Relaxed surfaces of NaO (P-62m)

Miller indices refer to the conventional cell with roughly a = 6.1 Å, c = 4.4 Å. A slab's termination, or an adsorbate's site, needn't be the most stable one. Unless it was free, the lattice is the bulk crystal's, which may come from another functional.

A (11-20) slab (24 Na and 24 O atoms), relaxed in r2SCAN+rVV10 with the first 18 atoms held:
48
Lattice="4.4122 0 0 0 10.6168 0 0 0 26.3654" pbc="T T F"
O 1.448 0 11.704
O 2.964 0 11.704
O 0.768 3.539 11.704
O 3.645 3.539 11.704
O 0.768 7.078 11.704
O 3.645 7.078 11.704
Na 2.206 5.308 12.524
Na 2.206 1.944 12.826
Na 2.206 8.673 12.826
Na 0 0 13.54
Na 0 3.718 13.851
Na 0 6.898 13.851
O 0.768 1.769 14.768
O 3.645 1.769 14.768
O 1.448 5.308 14.768
O 2.964 5.308 14.768
O 0.768 8.847 14.768
O 3.645 8.847 14.768
Na 0 0 7.564
Na 0 3.702 7.834
Na 0 6.915 7.834
O 0.77 1.765 8.65
O 3.642 1.765 8.65
O 1.45 5.308 8.608
O 2.962 5.308 8.608
O 0.77 8.851 8.65
O 3.642 8.851 8.65
Na 2.206 0 9.46
Na 2.206 3.343 9.732
Na 2.206 7.274 9.732
Na 0 5.308 10.484
Na 0 1.589 10.798
Na 0 9.028 10.798
Na 2.206 0 15.573
Na 2.206 3.359 15.872
Na 2.206 7.258 15.872
Na 0 5.308 16.627
Na 0 1.566 16.925
Na 0 9.051 16.925
O 1.445 0 17.8
O 2.967 0 17.8
O 0.763 3.532 17.864
O 3.649 3.532 17.864
O 0.763 7.085 17.864
O 3.649 7.085 17.864
Na 2.206 5.308 18.507
Na 2.206 1.942 18.717
Na 2.206 8.675 18.717

A (10-11) slab (36 Na and 36 O atoms), relaxed in r2SCAN+rVV10:
72
Lattice="6.1296 0 0 0 13.8053 0 0 0 24.9994" pbc="T T F"
Na 1.711 13.525 7.425
O 3.134 12.012 7.945
Na 0.975 3.1 8.003
O 0.168 5.163 8.002
Na 4.065 9.85 8.012
O 0.069 0.944 8.323
Na 2.294 5.758 8.34
O 3.033 7.971 8.528
Na 5.178 12.619 8.486
O 3.018 3.574 9.03
O 6.044 10.624 9.061
O 3.066 13.03 9.102
Na 3.966 1.448 9.191
O 0.135 6.086 9.214
Na 0.853 8.257 9.162
O 0.042 1.751 9.618
Na 5.151 4.161 9.63
Na 2.07 10.956 9.724
O 3.031 8.856 9.773
O 3.031 4.589 10.189
Na 4.26 6.886 10.19
O 6.083 11.599 10.255
Na 1.162 13.688 10.41
Na 1.816 2.796 10.799
Na 4.883 9.738 10.867
Na 1.141 5.711 11.219
Na 4.177 12.62 11.3
O 3.08 0.952 11.354
O 0.011 7.931 11.381
Na 5.22 1.6 11.799
O 6.109 3.71 11.851
Na 2.153 8.504 11.865
O 3.038 10.725 11.942
Na 3.89 4.25 12.426
O 3.073 6.47 12.42
O 3.07 1.941 12.525
O 0.005 13.423 12.474
O 0.008 8.894 12.58
Na 0.826 11.113 12.573
O 6.103 4.639 13.057
Na 5.218 6.86 13.135
O 3.044 11.654 13.148
Na 2.155 13.764 13.201
O 0.015 0.607 13.645
O 3.076 7.433 13.618
Na 1.112 2.743 13.7
Na 4.206 9.652 13.781
Na 1.818 5.626 14.133
Na 4.881 12.567 14.201
Na 4.226 1.675 14.59
O 3.019 3.765 14.745
Na 1.195 8.478 14.809
O 6.096 10.775 14.811
O 6.096 6.507 15.227
Na 5.135 4.407 15.276
Na 2.086 11.203 15.37
O 3.107 13.612 15.381
Na 0.901 0.11 15.808
Na 3.917 7.107 15.838
O 3.199 9.278 15.786
O 0.001 2.334 15.897
O 2.98 4.74 15.939
O 6.083 11.79 15.97
Na 2.113 2.745 16.514
O 6.098 7.393 16.471
O 3.133 0.614 16.676
Na 5.359 9.605 16.66
Na 1 5.513 16.987
O 3.233 10.2 16.997
Na 4.04 12.264 16.997
O 0.069 3.351 17.054
Na 4.776 1.839 17.575

A (21-32) slab (42 Na and 42 O atoms), relaxed in r2SCAN+rVV10 with the first 32 atoms held:
84
Lattice="7.5524 0 0 2.3971 12.8066 0 0 0 25.2758" pbc="T T F"
Na 5.72 0.984 10.738
Na 2.685 11.653 10.743
O 1.949 7.287 10.911
O 7.82 11.527 10.867
Na 2.775 1.026 11.432
O 0.358 1.189 11.362
O 3.243 3.348 11.399
Na 0.907 3.405 11.484
Na 3.142 5.623 11.929
O 4.039 10.064 11.863
O 6.923 12.224 11.9
Na 5.507 3.737 11.976
Na 7.75 6.251 12.227
Na 5.63 8.389 12.222
O 7.014 1.885 12.395
O 5.333 6.125 12.351
O 7.82 8.593 12.846
Na 2.685 8.431 12.917
O 3.153 10.753 12.883
Na 8.369 10.81 12.968
O 1.551 4.662 13.347
Na 0.655 0.221 13.413
O 4.436 6.822 13.384
Na 5.417 11.142 13.46
Na 5.263 0.849 13.711
Na 3.142 2.987 13.707
O 2.846 0.723 13.836
O 6.923 9.29 13.879
O 5.333 3.191 14.33
Na 7.75 3.029 14.401
O 8.218 5.351 14.368
Na 5.882 5.408 14.453
Na 3.323 7.104 7.634
O 6.82 0.524 7.661
Na 3.248 11.761 7.674
O 3.027 9.49 7.931
Na 5.325 9.643 7.935
O 4.381 5.234 8.012
O 5.449 11.946 8.344
Na 3.696 1.307 8.413
O 5.911 1.296 8.499
Na 7.892 11.723 8.502
Na 5.852 3.703 8.586
O 6.587 8.099 8.897
O 2.117 10.196 8.9
Na 0.514 1.728 9.092
Na 8.127 6.381 9.205
Na 2.841 4.363 9.309
O 4.554 12.71 9.336
O 7.998 4.099 9.362
Na 5.274 6.359 9.801
O 2.783 6.617 9.843
O 5.753 8.735 9.982
Na 3.43 8.774 10.058
O 4.054 2.629 10.335
O 7.048 4.755 10.372
Na 8.047 9.116 10.378
Na 5.638 11.024 10.461
O 9.013 12.143 14.836
O 1.991 1.41 14.913
Na 2.908 5.766 14.982
Na 8.065 7.613 14.99
Na 5.104 8.266 15.141
O 2.725 8.208 15.254
Na 3.097 10.456 15.292
O 4.425 3.829 15.372
Na 7.743 10.451 15.784
O 5.343 10.606 15.826
Na 5.839 12.781 15.901
O 8.131 12.759 15.912
O 6.325 6.726 16.347
O 1.85 8.898 16.284
Na 5.629 2.206 16.356
Na 0.437 0.355 16.467
Na 2.437 3.215 16.582
O 7.758 2.738 16.746
O 4.481 11.355 16.867
Na 8.067 5.271 17.07
O 2.723 5.275 17.205
O 5.426 7.414 17.299
Na 4.965 5.096 17.357
Na 3.039 7.387 17.399
O 6.873 3.448 17.641
Na 5.349 9.573 17.804

A (10-12) slab (30 Na and 30 O atoms), relaxed in r2SCAN+rVV10 with the first 24 atoms held:
60
Lattice="6.1296 0 0 0 11.4971 0 0 0 25.1416" pbc="T T F"
O 3.065 11.262 10.844
Na 1.836 1.693 10.874
O 3.065 3.622 10.904
Na 0.821 7.442 10.874
Na 5.212 0.225 11.484
O 0 9.628 11.523
Na 4.187 5.647 11.62
O 3.065 7.733 11.574
O 0 2.249 12.211
Na 1.122 4.335 12.165
O 3.065 0.354 12.262
Na 2.147 9.757 12.301
Na 3.885 2.54 12.911
O 0 6.36 12.882
Na 4.901 8.288 12.911
O 0 10.217 12.941
Na 2.147 6.82 13.522
O 0 2.831 13.612
O 3.065 4.726 13.561
Na 1.122 0.745 13.657
O 3.065 8.844 14.248
Na 4.187 10.93 14.203
Na 5.212 4.855 14.338
O 0 6.949 14.299
Na 5.227 10.134 7.349
O 0.025 8.102 7.544
Na 2.175 8.353 8.007
O 6.113 0.701 8.149
Na 1.012 2.68 8.201
O 3.221 10.226 8.242
Na 5.11 6.584 8.747
Na 3.888 0.773 8.842
O 0.09 4.678 8.876
O 0.061 8.611 8.93
Na 1.26 10.653 9.404
O 2.998 3.025 9.485
Na 2.174 5.127 9.49
O 6.107 1.147 9.571
Na 4.183 9.276 10.084
Na 5.148 3.189 10.186
O 3.105 7.15 10.152
O 0.04 5.261 10.282
O 2.999 1.488 14.944
Na 1.801 3.429 14.933
O 3.082 5.313 14.996
Na 0.854 9.035 15.117
Na 5.126 1.836 15.603
O 3.12 9.47 15.611
O 0.021 11.3 15.552
Na 4.18 7.425 15.685
O 6.087 3.855 16.194
O 2.966 2.056 16.366
Na 2.153 11.399 16.366
Na 0.759 6.083 16.509
O 5.952 8.015 16.846
Na 3.966 4.121 16.924
O 0.041 0.361 16.955
Na 5.063 9.939 17.141
Na 0.977 2.323 17.598
O 6.086 4.273 17.638

A (10-11) slab (18 Na and 18 O atoms), relaxed in r2SCAN+rVV10 with the first 14 atoms held:
36
Lattice="6.1296 0 0 3.0648 6.9026 0 0 0 24.5452" pbc="T T F"
Na 4.187 6.818 10.349
Na 1.836 2.82 10.803
O 3.065 0.969 11.344
Na 7.252 5.725 11.257
Na 5.212 1.598 11.819
O 6.13 3.746 11.917
O 3.065 1.95 12.525
Na 3.885 4.23 12.5
O 3.065 6.511 12.475
O 6.13 4.715 13.083
Na 5.212 6.863 13.18
O 6.13 0.589 13.656
Na 7.252 2.736 13.742
Na 7.965 5.641 14.196
Na 4.823 6.65 7.344
Na 7.096 3.024 7.935
O 6.189 5.102 7.955
O 6.217 0.941 8.372
Na 8.265 5.704 8.412
O 3.003 3.664 9.002
O 6.14 6.13 9.096
Na 3.95 1.43 9.188
O 6.151 1.824 9.622
Na 5.16 4.078 9.725
O 3.025 4.656 10.186
Na 4.256 1.606 14.821
O 3.053 3.805 14.756
O 6.102 6.546 15.244
Na 5.159 4.387 15.333
O 6.286 2.413 15.795
Na 0.878 0.185 15.903
O 3.009 4.806 15.921
O 3.078 0.517 16.494
Na 2.352 2.719 16.688
O 6.339 3.331 16.936
Na 7.136 5.481 17.02

A (21-32) slab (42 Na and 42 O atoms), relaxed in r2SCAN+rVV10 with the first 33 atoms held:
84
Lattice="7.5524 0 0 2.3971 12.8066 0 0 0 25.7421" pbc="T T F"
O 1.949 7.287 10.911
O 7.82 11.527 10.867
Na 2.775 1.026 11.432
O 0.358 1.189 11.362
O 3.243 3.348 11.399
Na 0.907 3.405 11.484
Na 3.142 5.623 11.929
O 4.039 10.064 11.863
O 6.923 12.224 11.9
Na 5.507 3.737 11.976
Na 7.75 6.251 12.227
Na 5.63 8.389 12.222
O 7.014 1.885 12.395
O 5.333 6.125 12.351
O 7.82 8.593 12.846
Na 2.685 8.431 12.917
O 3.153 10.753 12.883
Na 8.369 10.81 12.968
O 1.551 4.662 13.347
Na 0.655 0.221 13.413
O 4.436 6.822 13.384
Na 5.417 11.142 13.46
Na 5.263 0.849 13.711
Na 3.142 2.987 13.707
O 2.846 0.723 13.836
O 6.923 9.29 13.879
O 5.333 3.191 14.33
Na 7.75 3.029 14.401
O 8.218 5.351 14.368
Na 5.882 5.408 14.453
O 9.013 12.067 14.832
O 1.949 1.42 14.869
Na 8.117 7.626 14.897
O 6.745 0.611 7.575
Na 8.548 8.74 7.562
Na 3.175 11.863 7.669
Na 5.155 9.584 7.892
O 2.912 9.652 7.891
O 5.394 11.906 8.336
Na 3.647 1.246 8.372
O 5.843 1.306 8.567
Na 7.847 11.869 8.564
Na 5.87 3.504 8.798
O 6.688 8.108 8.768
O 1.946 10.257 8.917
Na 0.474 1.636 9.091
Na 8.179 6.353 9.282
O 4.528 12.692 9.342
O 7.943 4.104 9.361
Na 2.659 4.358 9.398
O 2.83 6.585 9.851
O 5.842 8.731 9.884
Na 5.294 6.522 10.004
Na 3.379 8.786 9.964
O 4.035 2.762 10.226
O 6.964 4.784 10.34
Na 5.636 11.021 10.466
Na 8.028 9.173 10.556
Na 5.689 1.002 10.794
Na 2.692 11.654 10.757
Na 2.934 5.816 14.98
O 2.72 8.151 15.343
O 4.412 3.817 15.38
Na 5.221 8.35 15.358
Na 3.032 10.388 15.354
O 5.278 10.66 15.7
Na 7.626 10.472 15.904
Na 5.831 12.798 15.907
O 8.128 12.766 15.852
Na 5.695 2.186 16.347
O 6.52 6.627 16.254
O 1.776 8.806 16.363
Na 0.44 0.315 16.491
O 7.833 2.708 16.695
Na 2.502 3.105 16.661
O 4.449 11.364 16.736
Na 8.104 5.008 16.827
O 2.855 5.305 17.197
Na 5.198 5.078 17.425
O 5.75 7.328 17.365
Na 3.46 7.664 17.509
O 6.903 3.368 17.666
Na 7.916 7.597 17.86
O 2.032 6.07 18.136

A (22-41) slab (48 Na and 48 O atoms), relaxed in r2SCAN+rVV10 with the first 36 atoms held:
96
Lattice="10.6168 0 0 5.3084 9.3415 0 0 0 26.4502" pbc="T T F"
O 8.847 6.605 11.214
O 12.386 6.605 11.214
Na 10.617 4.977 11.517
O 8.847 8.056 11.718
O 12.386 8.056 11.718
Na 5.308 2.56 11.753
Na 3.365 4.878 11.802
Na 7.252 4.878 11.802
O 5.308 8.698 11.941
Na 1.59 2.458 12.046
Na 9.027 2.458 12.046
O 10.617 0.789 12.439
O 3.539 1.432 12.662
O 7.078 1.432 12.662
Na 10.617 9.145 12.965
O 3.539 2.882 13.165
O 7.078 2.882 13.165
Na 5.308 6.728 13.2
Na 7.252 9.046 13.25
Na 13.982 9.046 13.25
O 10.617 3.525 13.389
Na 9.027 6.626 13.494
Na 12.207 6.626 13.494
O 10.617 4.957 13.886
O 3.539 5.6 14.109
O 7.078 5.6 14.109
Na 5.308 3.972 14.412
Na 10.617 1.555 14.648
O 7.078 7.05 14.613
O 14.156 7.05 14.613
Na 8.673 3.873 14.697
Na 12.56 3.873 14.697
O 10.617 7.693 14.836
Na 3.718 1.453 14.942
Na 6.898 1.453 14.942
O 10.617 9.125 15.334
Na 5.308 8.712 7.483
O 10.617 5.572 7.769
Na 9.014 8.57 7.75
Na 12.219 8.57 7.75
O 10.617 7.036 8.163
O 7.067 7.503 8.299
O 14.166 7.503 8.299
Na 5.308 6.154 8.709
Na 10.617 3.578 8.805
O 7.065 8.956 8.815
O 14.168 8.956 8.815
O 5.308 0.348 9.007
Na 8.786 5.942 8.971
Na 12.448 5.942 8.971
Na 3.692 3.236 9.165
Na 6.925 3.236 9.165
O 5.308 1.742 9.576
O 1.729 2.444 9.758
O 8.887 2.444 9.758
Na 10.617 0.831 10.064
O 8.802 3.903 10.234
O 12.431 3.903 10.234
O 5.308 4.53 10.27
Na 10.617 7.767 10.343
Na 3.339 0.671 10.351
Na 7.278 0.671 10.351
Na 6.904 7.622 10.643
Na 14.33 7.622 10.643
O 5.308 5.889 10.957
O 1.752 0.446 15.511
O 8.864 0.446 15.511
Na 5.308 8.143 15.838
O 1.721 1.882 16.057
O 8.896 1.882 16.057
Na 10.617 5.76 16.133
Na 8.689 8.045 16.136
Na 12.545 8.045 16.136
O 5.308 2.501 16.212
Na 3.752 5.594 16.434
Na 6.865 5.594 16.434
O 5.308 3.916 16.76
O 8.821 4.586 17
O 12.412 4.586 17
Na 10.617 3.208 17.182
O 8.831 6.019 17.525
O 12.402 6.019 17.525
Na 3.405 2.864 17.612
Na 7.212 2.864 17.612
Na 5.308 0.619 17.691
O 5.308 6.787 17.701
Na 1.593 0.41 17.779
Na 9.024 0.41 17.779
O 5.308 8.219 18.218
O 8.813 8.728 18.346
O 12.421 8.728 18.346
Na 10.617 7.24 18.643
O 3.423 0.819 18.807
O 7.194 0.819 18.807
Na 7.261 7.127 18.868
Na 13.973 7.127 18.868

A (11-22) slab (36 Na and 36 O atoms), relaxed in r2SCAN+rVV10 with the first 30 atoms held:
72
Lattice="7.5524 0 0 0 10.6168 0 0 0 25.7391" pbc="T T F"
Na 0.713 0 10.991
O 5.604 3.539 11.135
O 1.822 5.308 11.127
O 5.604 7.078 11.135
Na 0.468 3.365 11.167
Na 0.468 7.252 11.167
Na 3.665 0 11.584
O 6.001 0 11.687
O 2.219 1.769 11.679
O 2.219 8.847 11.679
Na 3.413 3.718 11.766
Na 3.413 6.898 11.766
Na 5.778 5.308 12.781
O 6.887 0 12.917
O 3.116 1.769 12.925
O 3.116 8.847 12.925
Na 5.533 1.944 12.958
Na 5.533 8.673 12.958
Na 1.178 5.308 13.375
O 7.284 3.539 13.47
O 3.514 5.308 13.477
O 7.284 7.078 13.47
Na 0.926 1.59 13.556
Na 0.926 9.027 13.556
Na 3.291 0 14.572
Na 3.046 3.365 14.748
O 0.629 3.539 14.716
O 4.4 5.308 14.708
O 0.629 7.078 14.716
Na 3.046 7.252 14.748
Na 5.741 0 7.555
Na 1.273 0 7.908
O 3.552 0 8.118
O 7.313 1.637 8.076
Na 0.585 3.616 8.082
Na 0.585 7.001 8.082
O 7.313 8.98 8.076
O 0.667 1.759 9.313
O 0.667 8.857 9.313
O 4.381 0 9.398
Na 3.305 5.308 9.354
Na 3.045 1.834 9.458
Na 3.045 8.783 9.458
O 1.037 5.308 9.753
Na 5.959 1.638 9.916
O 4.702 3.56 9.883
Na 6.126 5.308 9.858
O 4.702 7.057 9.883
Na 5.959 8.979 9.916
O 1.069 0 15.257
Na 6.249 0 15.326
O 4.832 1.793 15.279
O 4.832 8.824 15.279
Na 6.016 3.759 15.364
Na 6.016 6.858 15.364
O 1.924 0 16.513
O 5.699 1.834 16.549
Na 0.595 1.938 16.526
Na 0.595 8.679 16.526
O 5.699 8.782 16.549
O 2.294 3.458 16.948
Na 0.79 5.308 16.913
O 2.294 7.159 16.948
Na 3.632 5.308 17.006
O 5.957 5.308 17.03
Na 3.516 1.535 17.113
Na 3.516 9.082 17.113
O 3.152 3.426 18.132
O 3.152 7.19 18.132
Na 5.425 3.479 18.315
Na 5.425 7.138 18.315
O 6.641 5.308 18.376

A (11-21) slab (30 Na and 30 O atoms), relaxed in r2SCAN+rVV10 with the first 18 atoms held:
60
Lattice="7.5524 0 0 0.0903 7.5519 0 0 0 27.0176" pbc="T T F"
Na 4.777 1.988 11.281
Na 2.045 4.753 11.281
O 3.026 0.503 12.056
O 0.539 3.02 12.056
O 6.001 5.93 12.444
Na 4.41 4.358 13.126
O 6.887 6.805 13.309
Na 6.898 1.588 13.381
Na 1.671 6.878 13.381
Na 2.29 2.263 13.551
O 4.707 2.163 13.697
O 2.219 4.681 13.697
Na 7.355 4.535 13.798
Na 4.623 7.3 13.798
O 5.604 3.05 14.573
O 3.116 5.567 14.573
O 0.936 0.925 14.961
Na 6.988 6.905 15.643
O 0.795 0.786 7.61
Na 6.889 6.808 7.99
Na 3.909 1.606 8.226
Na 1.653 3.89 8.226
O 1.703 1.683 8.416
O 7.133 4.588 8.643
Na 4.893 4.835 8.639
O 4.673 7.078 8.643
Na 7.067 2.119 8.863
Na 2.204 7.042 8.863
O 5.453 0.475 9.488
O 0.54 5.447 9.488
O 3.48 3.438 9.725
Na 1.861 1.839 10.656
O 4.283 4.232 10.748
Na 6.656 4.328 10.902
Na 4.408 6.604 10.902
Na 7.358 7.27 11.041
O 7.192 2.131 11.185
O 2.217 7.166 11.185
O 1.836 1.814 15.801
Na 4.172 1.863 15.964
Na 1.913 4.15 15.964
Na 4.863 4.805 16.072
O 7.264 4.729 16.181
O 4.815 7.207 16.181
Na 7.135 2.3 16.321
Na 2.385 7.107 16.321
O 5.624 0.498 17.1
O 0.565 5.618 17.1
O 3.549 3.507 17.461
Na 1.985 1.962 18.336
O 4.406 4.354 18.382
Na 6.674 4.392 18.368
Na 4.471 6.621 18.368
Na 0.02 0.02 18.54
O 7.251 2.256 18.613
O 2.342 7.224 18.613
Na 4.878 2.096 18.93
Na 2.154 4.852 18.93
O 3.196 0.499 19.433
O 0.537 3.19 19.433

A (0001) slab (18 Na and 18 O atoms), relaxed in r2SCAN+rVV10 with the first 12 atoms held:
36
Lattice="6.1296 0 0 -3.0648 5.3084 0 0 0 27.3764" pbc="T T F"
O 0 0 11.822
Na 3.885 0 12.58
Na 1.122 1.944 12.58
Na -1.943 3.365 12.58
O 0 0 13.339
O 3.065 1.769 14.019
O 0 3.539 14.019
Na 1.836 0 14.786
Na -0.918 1.59 14.786
Na 2.147 3.718 14.786
O 3.065 1.769 15.554
O 0 3.539 15.554
O 0 0 7.526
Na 4.022 0 8.202
Na 1.054 1.825 8.202
Na -2.011 3.483 8.202
O 0 0 9.056
O 3.065 1.769 9.459
O 0 3.539 9.459
Na 1.844 0 10.382
Na -0.922 1.597 10.382
Na 2.143 3.712 10.382
O 3.065 1.769 11.017
O 0 3.539 11.017
O 0 0 16.339
Na 3.903 0 17.038
Na 1.113 1.929 17.038
Na -1.951 3.38 17.038
O 0 0 17.871
O 3.065 1.769 18.29
O 0 3.539 18.29
Na 1.927 0 19.321
Na -0.964 1.669 19.321
Na 2.101 3.639 19.321
O 3.065 1.769 19.786
O 0 3.539 19.786

A (20-21) slab (60 Na and 60 O atoms), relaxed in r2SCAN+rVV10:
120
Lattice="6.1296 0 0 0 20.596 0 0 0 26.2252" pbc="T T F"
O 3.401 2.298 7.5
Na 3.847 5.454 7.468
Na 2.173 13.988 7.503
O 0.286 12.594 7.555
Na 5.543 3.153 7.651
O 5.948 5.482 7.97
O 3.134 15.927 7.981
Na 4.158 0.274 8.109
Na 1.061 10.599 8.135
O 3.18 3.471 8.304
Na 1.248 7.138 8.446
O 0.11 13.698 8.389
Na 4.699 17.418 8.423
O 6.128 1.186 8.94
O 2.974 11.487 8.989
O 6.101 8.855 9.2
O 3.165 19.13 9.211
Na 1.247 4.454 9.27
Na 4.391 14.757 9.275
Na 2.149 1.755 9.365
Na 5.105 12.044 9.377
O 2.943 6.047 9.559
O 2.996 12.816 9.684
Na 2.122 16.931 9.671
O 0.036 2.471 9.758
Na 5.126 6.613 9.817
Na 3.906 9.418 9.756
O 6.102 16.287 9.822
Na 0.939 19.698 9.782
O 6.092 10.074 10.11
O 3.113 20.366 10.103
Na 4.303 3.893 10.279
O 2.95 7.38 10.299
Na 1.19 14.261 10.33
O 6.109 17.655 10.446
Na 4.909 0.991 10.887
Na 1.763 11.336 10.891
O 0.002 5.06 11.259
Na 1.078 8.444 11.297
O 3.073 15.346 11.261
Na 4.186 18.705 11.297
O 3.084 2.288 11.552
O 6.072 12.595 11.577
Na 2.142 5.689 11.696
Na 5.194 15.954 11.828
Na 0.833 2.888 11.993
O 6.086 6.421 11.952
O 3.034 9.761 11.974
Na 3.854 13.211 12.013
O 3.034 16.692 11.956
O 0.051 20.065 11.986
Na 2.184 0.24 12.208
Na 5.172 10.541 12.209
O 3.062 3.599 12.311
O 6.103 13.855 12.417
Na 4.16 7.729 12.552
Na 1.141 17.998 12.558
O 0.038 0.782 12.779
O 3.03 11.075 12.767
Na 4.872 4.823 13.108
Na 1.807 15.126 13.117
O 3.103 19.167 13.447
O 6.095 8.874 13.458
Na 4.205 1.951 13.667
Na 1.096 12.22 13.674
O 3.038 6.094 13.808
O 6.127 16.349 13.914
Na 2.107 9.407 14.016
Na 5.248 19.708 14.017
Na 0.789 6.738 14.212
Na 3.897 17.061 14.232
O 3.116 20.48 14.239
O 6.099 3.256 14.269
O 6.099 10.187 14.252
O 3.021 13.528 14.273
Na 2.13 3.995 14.397
Na 5.207 14.26 14.529
O 3.008 7.354 14.648
O 0.019 17.661 14.673
Na 1.122 1.244 14.929
Na 4.143 11.505 14.928
O 0.008 4.602 14.964
O 3.067 14.889 14.966
Na 4.828 8.613 15.334
Na 1.844 18.958 15.338
O 3.045 2.293 15.779
Na 4.255 5.688 15.896
O 6.014 12.569 15.926
Na 1.238 16.056 15.946
O 3.027 9.875 16.115
O 0.048 20.179 16.123
Na 4.004 0.251 16.443
O 3.037 3.662 16.403
Na 2.061 13.335 16.408
O 6.061 7.133 16.541
Na 0.841 10.53 16.469
O 3.101 17.478 16.467
Na 5.187 3.018 16.554
O 6.007 13.902 16.667
Na 2.04 7.904 16.848
Na 5.214 18.193 16.861
O 0.101 0.818 17.014
Na 1.326 5.191 16.95
O 3.036 11.094 17.025
Na 4.312 15.494 16.955
O 6.039 8.461 17.236
O 3.063 18.763 17.285
Na 1.634 2.531 17.802
O 3.175 6.25 17.836
Na 4.313 12.81 17.779
O 0.115 16.478 17.921
Na 4.126 9.35 18.09
Na 1.093 19.674 18.116
O 0.07 4.022 18.244
O 2.883 14.467 18.256
Na 2.478 16.796 18.574
Na 5.237 5.961 18.723
O 3.351 7.355 18.671
O 0.336 17.651 18.725
Na 0.782 14.495 18.757
